Relaxed structures from a DFT study of these cases:
- an O vacancy with added SH near the interface of amorphous Al2O3 on amorphous InGaZnO4
- an O vacancy near the interface of amorphous Al2O3 on amorphous InGaZnO4

They can include metastable forms and reference structures, such as a clean host or a free molecule. Learned potentials proposed many of the starting structures, and made any amorphous part.

A periodic cell (Al52Ga20HIn20O157SZn20, charge +3), relaxed in HSE06:
271
Lattice="11 0 0 0 11 0 0 0 25.6374" pbc="T T T"
O 7.55 9.464 0.241
O 0.235 9.909 0.245
Ga 8.299 3.737 0.299
In 2.582 3.948 0.505
O 5.658 7.201 0.64
Zn 6.912 0.234 0.678
Zn 3.533 0.551 0.68
In 9.382 9.067 1.037
Ga 5.685 5.318 1.05
O 8.97 5.316 1.062
In 10.935 6.129 1.122
In 3.553 7.495 1.102
O 1.377 7.712 1.148
O 5.843 3.245 1.174
O 3.835 5.378 1.35
O 9.093 2.674 1.619
Zn 0.001 2.902 1.63
O 0.399 0.963 1.74
O 3.07 2.195 1.685
O 3.282 9.907 1.725
Zn 1.415 9.641 1.823
O 0.911 4.508 2.193
O 5.816 0.304 2.388
O 9.621 7.528 2.517
O 8.755 10.58 2.468
Ga 5.77 2.135 2.557
O 6.369 5.609 2.852
Zn 8.419 5.799 2.888
Ga 10.319 0.317 3.045
O 4.257 7.728 3.107
Ga 2.837 2.033 3.473
Zn 8.839 2.895 3.503
O 0.341 9.727 3.482
In 4.213 9.908 3.565
O 7.122 2.149 3.826
O 1.035 6.726 3.799
O 4.584 2.715 3.889
Zn 4.943 4.726 3.911
Ga 1.327 4.883 3.982
Ga 10.687 7.968 3.951
In 7.329 10.926 4.087
O 9.306 4.585 4.25
O 1.597 3.022 4.329
Zn 2.858 7.132 4.3
In 5.998 7.362 4.28
O 2.911 0.463 4.466
O 10.072 1.451 4.474
O 5.959 9.424 4.514
O 3.189 5.194 4.617
O 7.862 6.95 5.03
Zn 1.476 10.107 5.018
O 2.932 8.868 5.162
Ga 5.801 2.496 5.426
O 6.154 4.319 5.512
O 8.646 10.055 5.502
Zn 0.156 2.908 5.644
O 10.604 8.152 5.756
O 6.6 0.938 5.902
In 8.237 5.049 5.92
O 0.854 4.877 5.95
O 5.033 6.885 6.136
In 9.739 0.501 6.42
In 2.802 4.09 6.426
Zn 2.902 0.927 6.568
O 4.236 2.415 6.581
In 8.614 8.24 6.576
Zn 0.254 6.542 6.67
O 0.74 10.713 6.707
In 3.852 8.328 6.945
O 1.616 2.446 7.115
O 9.811 2.542 7.054
Zn 5.658 5.402 7.299
O 9.366 6.325 7.343
O 4.177 10.462 7.345
O 1.727 7.672 7.599
In 6.386 10.82 7.565
O 7.451 4.381 7.763
O 7.032 8.861 7.872
Ga 0.804 9.283 7.865
O 8.434 0.407 8.116
O 4.037 4.514 8.111
In 8.113 2.528 8.48
Ga 4.437 2.621 8.496
O 6.098 1.772 8.616
In 0.284 2.916 8.686
O 10.14 9.056 8.659
Zn 8.587 5.486 8.962
O 4.122 8.33 9.051
O 5.939 6.134 9.232
Ga 3.839 10.291 9.209
O 3.341 1.229 9.346
O 1.956 9.752 9.317
Zn 2.284 7.544 9.547
O 9.505 3.779 9.595
In 6.222 8.137 9.648
O 10.87 1.154 9.705
In 9.316 10.864 9.929
O 1.705 3.77 9.953
O 5.57 10.292 10.043
Ga 4.662 5.156 10.08
Ga 10.056 7.899 10.133
Zn 1.52 0.386 10.157
O 8.417 7.035 10.181
O 4.562 3.329 10.331
O 0.56 6.89 10.378
Zn 6.133 1.228 10.514
O 8.08 1.488 10.582
O 3.297 6.267 10.82
Ga 2.922 2.676 10.926
O 9.813 9.372 11.305
In 1.132 5.176 11.448
In 9.292 2.835 11.604
O 2.077 1.26 11.744
O 5.845 5.277 11.805
Zn 7.817 6.28 11.891
O 3.298 9.279 11.947
Ga 4.05 7.542 11.967
O 5.815 8.124 11.955
O 5.206 1.177 12.171
Zn 5.02 10.269 12.247
O 10.988 3.678 12.296
O 8.402 4.567 12.419
O 2.753 3.86 12.498
O 10.042 1.178 12.888
Ga 0.865 1.253 13.108
Ga 9.778 8.95 13.106
H 2.263 3.307 13.158
S 5.65 4.439 13.186
O 8.285 7.787 13.157
O 0.545 8.24 13.404
Ga 2.15 9.236 13.379
Ga 5.901 2.092 13.534
O 0.897 5.561 13.616
O 3.416 7.074 13.581
Ga 6.644 8.367 13.741
Zn 3.554 5.136 13.758
O 7.671 2.373 13.928
O 6.194 10.136 13.966
O 1.429 10.785 14.043
Al 0.159 4.024 14.087
Al 8.033 4.157 14.07
O 1.226 2.614 14.265
Al 0.677 6.942 14.637
O 9.501 9.943 14.595
In 9.229 1.085 14.84
O 9.58 3.852 14.866
O 7.549 5.595 15.04
O 3.06 9.18 15.037
O 5.276 1.523 15.223
O 5.767 7.592 15.231
Al 3.635 7.513 15.443
O 10.199 7.204 15.537
O 4.112 5.737 15.626
Al 6.116 10.949 15.562
O 3.107 3.477 15.822
Al 5.876 5.75 15.819
O 1.956 6.783 15.79
Al 1.982 10.426 15.774
Al 9.871 8.954 16.029
Al 1.444 2.534 16.091
O 0.715 4.279 16.1
Al 8.658 6.501 16.135
O 7.738 0.335 16.169
O 2.32 1.035 16.311
Al 2.428 5.083 16.267
O 10.591 1.891 16.352
Al 4.606 2.757 16.4
O 8.239 8.264 16.393
O 0.476 9.639 16.419
O 5.868 4.05 16.557
Al 9.884 3.565 16.701
O 5.51 9.771 16.731
Al 6.551 8.266 16.935
O 8.14 2.766 17.227
O 8.96 5.113 17.204
O 6.7 6.403 17.337
O 3.946 7.708 17.342
Al 7.324 4.272 17.584
O 2.732 10.153 17.635
Al 7.892 1.116 17.769
O 4.343 1.96 17.918
Al 4.224 9.347 17.886
O 2.516 5.232 17.993
O 1.555 2.595 18.068
Al 0.974 9.568 18.143
Al 2.655 1.076 18.164
Al 2.761 6.908 18.435
O 10.34 3.489 18.518
O 1.385 7.945 18.626
O 10.211 9.085 18.625
O 6.489 0.515 18.652
O 9.354 0.779 18.705
Al 10.913 1.781 18.71
Al 1.144 4.303 18.74
O 6.717 8.508 18.704
O 0.912 0.216 18.844
O 0.096 5.739 18.916
Al 7.192 6.782 19.144
Al 9.439 5.043 19.238
O 7.445 4.724 19.291
O 8.927 6.828 19.32
Al 10.688 7.429 19.324
Al 5.143 1.508 19.486
O 4.551 9.356 19.655
Al 9.48 10.299 19.679
Al 6.38 9.963 19.832
O 3.383 0.877 19.86
O 3.482 6.747 20.024
O 1.871 4.247 20.413
O 5.96 6.386 20.355
O 0.469 1.919 20.469
O 5.993 2.803 20.464
O 7.995 10.182 20.523
Al 0.972 0.198 20.754
Al 6.15 4.62 20.801
Al 4.86 7.76 20.8
O 5.583 0.357 20.899
O 2.064 9.772 20.86
O 9.76 4.705 20.957
O 0.1 7.468 21.042
Al 3.761 10.472 20.971
Al 2.955 5.477 21.125
O 10.437 10.394 21.107
Al 1.296 2.992 21.532
O 6.216 8.789 21.461
O 4.383 4.564 21.666
Al 6.604 1.669 21.832
Al 0.056 5.775 21.845
Al 1.661 8.18 21.799
O 3.613 8.29 22.034
O 1.826 6.296 22.198
Al 7.599 9.629 22.157
O 8.261 2.351 22.262
O 7.182 4.857 22.307
Al 8.867 4.201 22.412
O 2.688 2.454 22.535
O 0.994 0.485 22.554
O 0.422 3.983 22.658
O 3.869 10.955 22.769
Al 4.145 3.356 22.938
Al 10.601 10.248 22.895
O 7.004 0.117 23.027
O 9.062 9.079 23.005
O 5.603 2.377 23.147
O 9.771 5.929 23.106
Al 2.464 0.849 23.332
O 0.771 8.874 23.292
O 5.032 6.487 23.583
Al 6.57 5.772 23.705
Al 4.138 7.948 23.661
Al 5.355 10.866 23.745
Al 9.271 7.458 23.766
Al 8.687 1.716 23.875
O 9.989 0.535 24.196
O 9.312 3.532 24.219
O 7.574 7.171 24.201
Al 0.095 3.923 24.348
O 5.36 9.159 24.252
O 4.06 3.478 24.703
O 2.835 8.082 24.813
O 2.131 0.509 24.985
Al 5.716 2.655 25.031
Al 1.036 8.404 25.022
O 6.678 4.621 25.096
O 7.498 1.964 25.195
O 1.008 5.126 25.226
O 10.268 7.657 25.229
Al 6.536 8.224 25.19
O 5.194 0.818 25.255
O 0.593 2.569 25.353
Al 0.424 0.743 25.502

A periodic cell (Al52Ga20HIn20O157SZn20, charge +2, net moment 1 μB), relaxed in HSE06:
271
Lattice="11 0 0 0 11 0 0 0 25.6374" pbc="T T T"
O 7.551 9.462 0.23
O 0.234 9.908 0.235
Ga 8.289 3.737 0.304
In 2.568 3.944 0.504
O 5.658 7.197 0.641
Zn 6.923 0.232 0.693
Zn 3.537 0.55 0.686
In 9.381 9.07 1.033
Ga 5.673 5.313 1.052
O 8.959 5.316 1.065
In 10.927 6.129 1.126
In 3.546 7.496 1.099
O 1.37 7.713 1.138
O 5.839 3.238 1.177
O 3.823 5.379 1.327
O 9.078 2.675 1.623
Zn 10.986 2.894 1.635
O 0.382 0.958 1.735
O 3.06 2.194 1.681
O 3.279 9.901 1.716
Zn 1.412 9.645 1.819
O 0.901 4.5 2.179
O 5.81 0.302 2.379
O 8.742 10.588 2.445
O 9.62 7.527 2.505
Ga 5.768 2.129 2.564
O 6.357 5.596 2.847
Zn 8.409 5.801 2.899
Ga 10.306 0.308 3.049
O 4.247 7.722 3.095
Ga 2.83 2.028 3.47
Zn 8.83 2.887 3.511
O 0.336 9.725 3.471
In 4.19 9.898 3.571
O 7.117 2.13 3.838
O 1.042 6.72 3.761
O 4.579 2.697 3.891
Zn 4.95 4.708 3.929
Ga 10.695 7.959 3.935
Ga 1.318 4.879 3.97
In 7.319 10.92 4.095
O 9.302 4.579 4.246
O 1.577 3.016 4.309
Zn 2.866 7.112 4.307
In 5.987 7.357 4.269
O 2.887 0.451 4.447
O 10.063 1.454 4.466
O 5.954 9.415 4.484
O 3.181 5.172 4.585
O 7.86 6.935 4.995
Zn 1.454 10.091 5.034
O 2.913 8.854 5.148
Ga 5.791 2.473 5.447
O 8.688 10.054 5.444
O 6.158 4.3 5.51
Zn 0.145 2.908 5.636
O 10.61 8.135 5.734
O 6.591 0.911 5.926
O 0.848 4.889 5.933
In 8.242 5.048 5.925
O 4.982 6.881 6.092
In 9.719 0.508 6.424
In 2.789 4.08 6.407
In 8.619 8.242 6.534
Zn 2.891 0.931 6.565
O 4.23 2.402 6.575
Zn 0.269 6.554 6.694
O 0.71 10.709 6.708
In 3.83 8.33 6.949
O 9.796 2.557 7.04
O 1.595 2.437 7.091
Zn 5.624 5.409 7.282
O 9.376 6.337 7.337
O 4.11 10.473 7.301
O 1.718 7.703 7.625
In 6.37 10.834 7.631
O 7.454 4.409 7.758
O 7.035 8.839 7.781
Ga 0.796 9.311 7.902
O 4.001 4.523 8.05
O 8.434 0.419 8.12
In 8.113 2.552 8.482
Ga 4.455 2.699 8.498
O 6.111 1.865 8.628
In 0.28 2.924 8.678
O 10.124 9.078 8.673
Zn 8.581 5.51 8.96
O 4.137 8.377 9.048
O 5.895 6.175 9.141
Ga 3.849 10.325 9.173
O 1.963 9.79 9.331
O 3.381 1.281 9.367
O 9.505 3.794 9.583
Zn 2.287 7.617 9.608
In 6.257 8.167 9.597
O 10.892 1.148 9.678
O 5.682 10.369 9.762
O 1.69 3.778 9.939
In 9.325 10.883 9.94
Ga 10.005 7.906 10.138
Zn 1.548 0.422 10.181
Ga 4.711 5.267 10.194
O 8.355 7.056 10.18
O 4.581 3.432 10.341
O 0.514 6.919 10.371
Zn 6.144 1.223 10.518
O 8.095 1.498 10.585
O 3.214 6.315 10.816
Ga 2.942 2.725 10.902
O 9.788 9.374 11.316
In 1.165 5.228 11.426
In 9.283 2.869 11.604
O 2.107 1.307 11.75
O 5.614 5.897 11.815
Zn 7.641 6.281 11.894
O 3.334 9.223 11.937
Ga 4.241 7.445 12.005
O 5.861 8.446 11.971
O 5.258 1.114 12.195
O 10.936 3.8 12.284
O 8.269 4.548 12.371
Zn 4.974 10.254 12.398
O 2.736 3.892 12.465
O 10.079 1.207 12.872
Ga 0.898 1.23 13.117
H 2.251 3.337 13.122
Ga 9.784 8.91 13.104
O 8.289 7.752 13.182
S 5.568 4.243 13.416
O 0.548 8.211 13.413
Ga 2.198 9.149 13.364
Ga 5.899 2.013 13.618
O 3.414 7.125 13.596
Zn 3.521 5.178 13.727
O 0.993 5.547 13.67
Ga 6.688 8.421 13.776
O 7.696 2.323 13.941
Al 7.981 4.137 14.046
O 1.456 10.737 14.005
Al 0.149 4.042 14.068
O 6.243 10.172 14.078
O 1.209 2.626 14.252
O 9.497 9.931 14.579
Al 0.689 6.934 14.663
In 9.235 1.069 14.822
O 9.562 3.903 14.841
O 7.53 5.572 15.048
O 3.073 9.182 15.059
O 5.764 7.585 15.236
O 5.285 1.476 15.317
O 10.194 7.198 15.536
Al 3.644 7.514 15.459
O 4.086 5.739 15.634
Al 1.966 10.415 15.747
Al 6.155 10.943 15.667
Al 5.853 5.705 15.799
O 1.951 6.805 15.837
O 3.081 3.46 15.861
Al 9.852 8.949 16.019
Al 1.425 2.536 16.086
O 0.698 4.28 16.129
Al 8.653 6.486 16.11
O 7.793 0.316 16.225
O 2.273 1.02 16.31
O 10.57 1.904 16.328
Al 2.422 5.081 16.268
Al 4.593 2.756 16.421
O 8.224 8.246 16.389
O 0.459 9.636 16.415
O 5.832 4.048 16.634
Al 9.875 3.579 16.685
O 5.516 9.749 16.786
Al 6.534 8.227 16.946
O 8.133 2.789 17.234
O 8.96 5.127 17.215
O 6.684 6.378 17.347
O 3.949 7.702 17.362
Al 7.313 4.297 17.594
O 2.72 10.153 17.648
Al 7.908 1.144 17.793
O 4.313 1.943 17.934
Al 4.206 9.34 17.899
O 2.51 5.226 18
O 1.537 2.582 18.081
Al 0.962 9.569 18.137
Al 2.637 1.064 18.165
Al 2.745 6.904 18.43
O 10.333 3.493 18.521
O 1.375 7.949 18.633
O 10.201 9.088 18.633
O 6.492 0.53 18.657
O 9.356 0.802 18.741
Al 10.912 1.791 18.735
Al 1.135 4.301 18.731
O 6.724 8.49 18.719
O 0.898 0.211 18.857
O 0.096 5.741 18.928
Al 9.439 5.042 19.24
Al 7.192 6.77 19.153
O 7.449 4.724 19.309
O 8.925 6.825 19.342
Al 10.681 7.431 19.33
Al 5.127 1.503 19.49
O 4.55 9.353 19.664
Al 9.48 10.305 19.687
Al 6.381 9.958 19.825
O 3.363 0.869 19.878
O 3.472 6.748 20.022
O 1.865 4.244 20.411
O 5.952 6.38 20.362
O 0.465 1.914 20.489
O 5.982 2.8 20.468
O 7.992 10.184 20.526
Al 0.975 0.192 20.761
Al 6.146 4.616 20.803
Al 4.857 7.758 20.796
O 5.577 0.352 20.899
O 2.062 9.762 20.87
O 9.76 4.697 20.961
O 0.095 7.466 21.049
Al 3.757 10.465 20.979
Al 2.95 5.474 21.117
O 10.435 10.392 21.116
Al 1.298 2.994 21.535
O 6.215 8.783 21.465
O 4.377 4.561 21.668
Al 6.596 1.664 21.832
Al 0.053 5.77 21.844
Al 1.658 8.173 21.801
O 3.613 8.283 22.035
O 1.824 6.291 22.197
Al 7.595 9.627 22.157
O 8.254 2.347 22.261
O 7.177 4.852 22.311
Al 8.861 4.197 22.412
O 2.687 2.45 22.538
O 0.997 0.473 22.564
O 0.425 3.983 22.662
O 3.868 10.95 22.776
Al 4.142 3.356 22.941
Al 10.6 10.244 22.901
O 6.999 0.114 23.027
O 9.057 9.076 23.006
O 5.6 2.377 23.148
O 9.767 5.925 23.105
Al 2.466 0.847 23.338
O 0.766 8.866 23.293
O 5.026 6.477 23.59
Al 6.565 5.766 23.708
Al 4.137 7.94 23.661
Al 9.267 7.455 23.764
Al 5.354 10.858 23.751
Al 8.682 1.715 23.875
O 9.984 0.535 24.195
O 9.305 3.531 24.217
O 7.57 7.165 24.199
Al 0.086 3.926 24.349
O 5.358 9.15 24.253
O 4.053 3.471 24.706
O 2.832 8.079 24.809
O 2.131 0.516 24.991
Al 5.71 2.648 25.035
Al 1.032 8.399 25.021
O 6.672 4.615 25.098
O 7.494 1.96 25.195
O 0.998 5.13 25.222
O 10.261 7.655 25.226
Al 6.535 8.218 25.191
O 5.193 0.814 25.256
O 0.584 2.571 25.353
Al 0.421 0.744 25.503

A periodic cell (Al52Ga20HIn20O157SZn20, charge +2, net moment 1 μB), relaxed in HSE06:
271
Lattice="11 0 0 0 11 0 0 0 25.6374" pbc="T T T"
O 7.587 9.473 0.223
O 0.27 9.914 0.24
Ga 8.318 3.76 0.304
In 2.605 3.957 0.49
O 5.701 7.2 0.64
Zn 6.957 0.244 0.677
Zn 3.567 0.545 0.678
In 9.413 9.08 1.042
Ga 5.701 5.317 1.056
O 8.997 5.329 1.086
In 3.586 7.519 1.071
O 1.401 7.717 1.135
O 5.864 3.241 1.167
In 10.963 6.143 1.156
O 3.851 5.394 1.317
O 3.08 2.213 1.641
O 9.094 2.681 1.612
Zn 0 2.897 1.615
O 3.331 9.834 1.618
O 0.41 0.968 1.737
Zn 1.454 9.649 1.831
O 0.918 4.482 2.192
O 5.821 0.3 2.345
O 9.631 7.555 2.53
O 8.777 10.601 2.453
Ga 5.781 2.126 2.552
O 6.377 5.587 2.856
Zn 8.437 5.818 2.919
Ga 10.343 0.317 3.058
O 4.272 7.714 3.079
Ga 2.829 2.027 3.43
Zn 8.821 2.885 3.497
O 0.369 9.739 3.485
In 4.243 9.892 3.494
O 1.014 6.721 3.733
O 7.125 2.103 3.824
O 4.579 2.698 3.866
Zn 4.944 4.708 3.922
Ga 1.319 4.879 3.969
Ga 10.711 7.997 3.963
In 7.343 10.925 4.089
O 2.907 0.383 4.199
Zn 2.84 7.128 4.233
O 9.289 4.56 4.267
In 5.999 7.346 4.261
O 1.636 3.013 4.371
O 5.996 9.404 4.439
O 10.084 1.467 4.475
O 3.175 5.198 4.572
O 7.87 6.92 5.002
Zn 1.565 10.2 5.004
O 2.908 8.834 5.119
Ga 5.708 2.437 5.449
O 6.117 4.256 5.514
O 8.698 10.068 5.468
Zn 0.091 2.949 5.629
O 10.604 8.139 5.772
O 6.572 0.914 5.921
O 0.81 4.892 5.893
In 8.205 5.024 5.932
O 5.026 6.856 6.093
In 2.753 4.032 6.348
In 9.721 0.532 6.44
In 8.606 8.241 6.54
O 4.136 2.335 6.562
Zn 0.216 6.517 6.701
O 0.766 10.741 6.704
In 3.793 8.256 6.902
Zn 2.719 0.94 7.013
O 9.728 2.579 7.042
O 1.479 2.517 7.161
O 4.131 10.379 7.248
Zn 5.579 5.354 7.272
O 9.328 6.324 7.372
O 1.681 7.659 7.601
In 6.321 10.823 7.603
O 7.405 4.388 7.755
O 7.016 8.849 7.784
Ga 0.741 9.262 7.827
O 3.94 4.488 8.021
O 8.39 0.419 8.123
In 8.06 2.54 8.477
Ga 4.385 2.689 8.493
O 6.045 1.849 8.641
O 10.067 9.071 8.626
In 0.184 2.996 8.734
Zn 8.486 5.495 8.988
O 4.114 8.291 9.02
O 3.275 1.174 9.09
O 5.853 6.094 9.146
Ga 3.796 10.21 9.091
O 1.907 9.763 9.268
In 6.238 8.088 9.538
O 10.884 1.149 9.641
O 9.402 3.789 9.631
Zn 2.18 7.597 9.58
O 5.566 10.326 9.825
In 9.32 10.891 9.934
O 1.583 3.869 10.002
Zn 1.58 0.47 10.087
Ga 9.883 7.906 10.103
Ga 4.612 5.284 10.207
O 8.226 7.048 10.215
O 4.464 3.416 10.344
O 0.382 6.923 10.334
Zn 6.119 1.268 10.512
O 8.061 1.471 10.596
O 3.086 6.318 10.775
Ga 2.819 2.922 11.023
O 9.698 9.358 11.293
In 1.028 5.317 11.493
O 2.157 1.357 11.678
In 9.2 2.817 11.68
O 5.398 5.971 11.849
O 3.175 9.194 11.778
Ga 4.165 7.498 11.925
Zn 4.814 10.243 11.886
Zn 7.458 6.266 12.001
O 5.774 8.549 12.074
O 5.276 1.011 12.182
O 10.851 3.774 12.296
O 8.029 4.458 12.415
O 2.722 4.06 12.548
O 10.148 1.139 12.836
Ga 0.957 1.257 13.069
Ga 9.744 8.889 13.086
O 8.2 7.787 13.199
H 2.312 3.513 13.268
Ga 2.197 9.149 13.336
O 0.531 8.251 13.397
Zn 3.982 5.297 13.452
O 3.366 7.185 13.54
S 5.585 3.714 13.621
O 0.759 5.606 13.612
Ga 6.141 1.372 13.723
Ga 6.634 8.595 13.795
O 7.83 2.127 13.923
O 1.522 10.773 13.97
Al 0.105 4.043 14.084
Al 7.891 4.004 14.117
O 1.232 2.651 14.222
O 6.459 10.395 14.239
Al 0.683 6.968 14.642
O 9.514 9.893 14.58
In 9.369 0.989 14.846
O 9.514 3.871 14.856
O 7.484 5.539 15.04
O 3.09 9.193 15.031
O 5.769 7.658 15.243
Al 3.664 7.521 15.395
O 5.433 1.428 15.497
O 4.149 5.732 15.486
O 10.211 7.214 15.549
Al 1.997 10.428 15.72
O 1.987 6.783 15.762
O 3.131 3.434 15.865
Al 5.866 5.729 15.86
Al 6.314 10.951 15.937
Al 9.855 8.952 16.049
Al 1.464 2.543 16.066
O 0.721 4.282 16.056
Al 8.666 6.474 16.051
Al 2.479 5.072 16.166
O 2.299 1.023 16.307
O 10.618 1.911 16.332
O 7.991 0.25 16.377
O 8.232 8.22 16.393
O 0.478 9.659 16.394
Al 4.638 2.748 16.451
Al 9.884 3.575 16.681
O 5.832 4.076 16.701
O 5.55 9.714 16.866
Al 6.56 8.207 16.979
O 8.155 2.804 17.243
O 8.973 5.142 17.196
O 3.952 7.676 17.324
O 6.68 6.383 17.377
Al 7.339 4.313 17.616
O 2.743 10.153 17.638
Al 7.992 1.183 17.871
O 2.539 5.224 17.916
Al 4.197 9.302 17.906
O 4.318 1.959 17.969
O 1.568 2.594 18.074
Al 0.988 9.586 18.115
Al 2.663 1.067 18.165
Al 2.752 6.886 18.395
O 10.37 3.51 18.504
O 6.521 0.551 18.631
O 1.398 7.959 18.599
O 10.223 9.106 18.612
Al 1.188 4.314 18.7
O 6.779 8.479 18.748
O 9.414 0.857 18.83
Al 10.968 1.816 18.758
O 0.935 0.221 18.854
O 0.145 5.751 18.915
Al 9.489 5.051 19.239
Al 7.239 6.769 19.18
O 7.497 4.736 19.325
O 8.974 6.827 19.35
Al 10.719 7.442 19.316
Al 5.148 1.506 19.498
O 4.577 9.339 19.658
Al 9.521 10.314 19.698
Al 6.412 9.951 19.824
O 3.38 0.858 19.89
O 3.5 6.743 19.985
O 1.913 4.253 20.385
O 5.983 6.376 20.371
O 0.519 1.923 20.498
O 6.022 2.798 20.468
O 8.024 10.197 20.522
Al 1.022 0.195 20.762
Al 6.178 4.614 20.811
Al 4.888 7.756 20.78
O 5.61 0.348 20.882
O 2.094 9.752 20.866
O 9.807 4.696 20.959
O 0.134 7.471 21.035
Al 3.786 10.452 20.978
Al 2.988 5.484 21.1
O 10.482 10.387 21.117
Al 1.349 3.016 21.529
O 6.246 8.785 21.458
O 4.41 4.566 21.655
Al 6.634 1.66 21.835
Al 0.091 5.78 21.84
Al 1.687 8.176 21.8
O 3.651 8.274 22.021
O 1.862 6.296 22.183
Al 7.626 9.629 22.153
O 8.293 2.348 22.26
O 7.214 4.856 22.312
Al 8.897 4.204 22.407
O 2.728 2.456 22.532
O 1.037 0.468 22.563
O 0.479 4 22.662
O 3.901 10.947 22.769
Al 4.181 3.366 22.934
Al 10.636 10.247 22.901
O 7.018 0.111 23.017
O 9.088 9.082 23.001
O 5.638 2.389 23.139
O 9.804 5.938 23.098
Al 2.503 0.853 23.333
O 0.79 8.861 23.292
O 5.059 6.466 23.586
Al 4.169 7.928 23.649
Al 6.604 5.771 23.711
Al 5.381 10.848 23.748
Al 9.303 7.465 23.766
Al 8.727 1.732 23.878
O 10.018 0.54 24.191
O 9.339 3.547 24.211
O 7.604 7.173 24.193
O 5.385 9.142 24.25
Al 0.121 3.938 24.347
O 4.094 3.488 24.694
O 2.85 8.057 24.779
O 2.162 0.526 24.983
Al 5.742 2.648 25.027
Al 1.059 8.398 25.023
O 6.716 4.627 25.104
O 5.221 0.819 25.239
O 7.526 1.966 25.184
O 1.023 5.137 25.237
O 10.287 7.662 25.233
Al 6.573 8.225 25.191
O 0.602 2.573 25.342
Al 0.455 0.746 25.501
